Relaxed structures: P-6m2 WC(10-10) on Fm-3m MgO(100)

1 cell of WC(10-10) on 1 of MgO(100), with [1-210] along [011]; the film is strained by +4.5% and +1.9% in the plane and −1.9% along its normal. The learned potential PET-MAD placed the film on the substrate, for up to three pairs of terminations. DFT then relaxed up to 6 Å on each side of the interface, with the rest of the substrate held and the rest of the film rigid, and the same atoms of each slab alone.

The interface (5 C, 9 Mg, 9 O and 5 W atoms), relaxed in r2SCAN+rVV10:
28
Lattice="2.9591 0 0 0 2.9591 0 0 0 43.2" pbc="T T F"
Mg 2.956 0 6.886
O 1.477 1.479 6.87
Mg 1.477 1.479 8.974
O 2.956 2.958 8.993
O 1.478 1.479 11.086
Mg 2.957 2.959 11.068
O 0 0 13.168
Mg 1.48 1.48 13.168
Mg 0 0 15.261
O 1.48 1.48 15.261
O 0 0 17.353
Mg 1.48 1.48 17.353
Mg 0 0.001 19.455
O 1.479 1.48 19.456
O 2.959 0.002 21.559
Mg 1.479 1.481 21.56
Mg 2.959 0.002 23.667
O 1.479 1.482 23.683
C 2.959 0.004 25.94
W 1.479 1.484 26.438
C 1.479 0.005 28.171
W 0 1.484 28.96
C 0.001 0.005 30.629
W 1.477 1.485 31.446
C 1.476 0.005 33.094
W 2.954 1.486 33.931
C 2.951 0.005 35.632
W 1.47 1.484 36.293

The strained slab of P-6m2 WC(10-10) alone (5 C and 5 W atoms), relaxed in r2SCAN+rVV10:
10
Lattice="2.9591 0 0 0 2.9591 0 0 0 24" pbc="T T F"
C 2.951 0.032 6.808
W 1.47 1.511 7.369
C 1.472 0.033 9.067
W 2.951 1.512 9.866
C 2.953 0.032 11.531
W 1.469 1.513 12.348
C 1.468 0.033 13.996
W 2.947 1.514 14.833
C 2.943 0.033 16.535
W 1.462 1.511 17.196
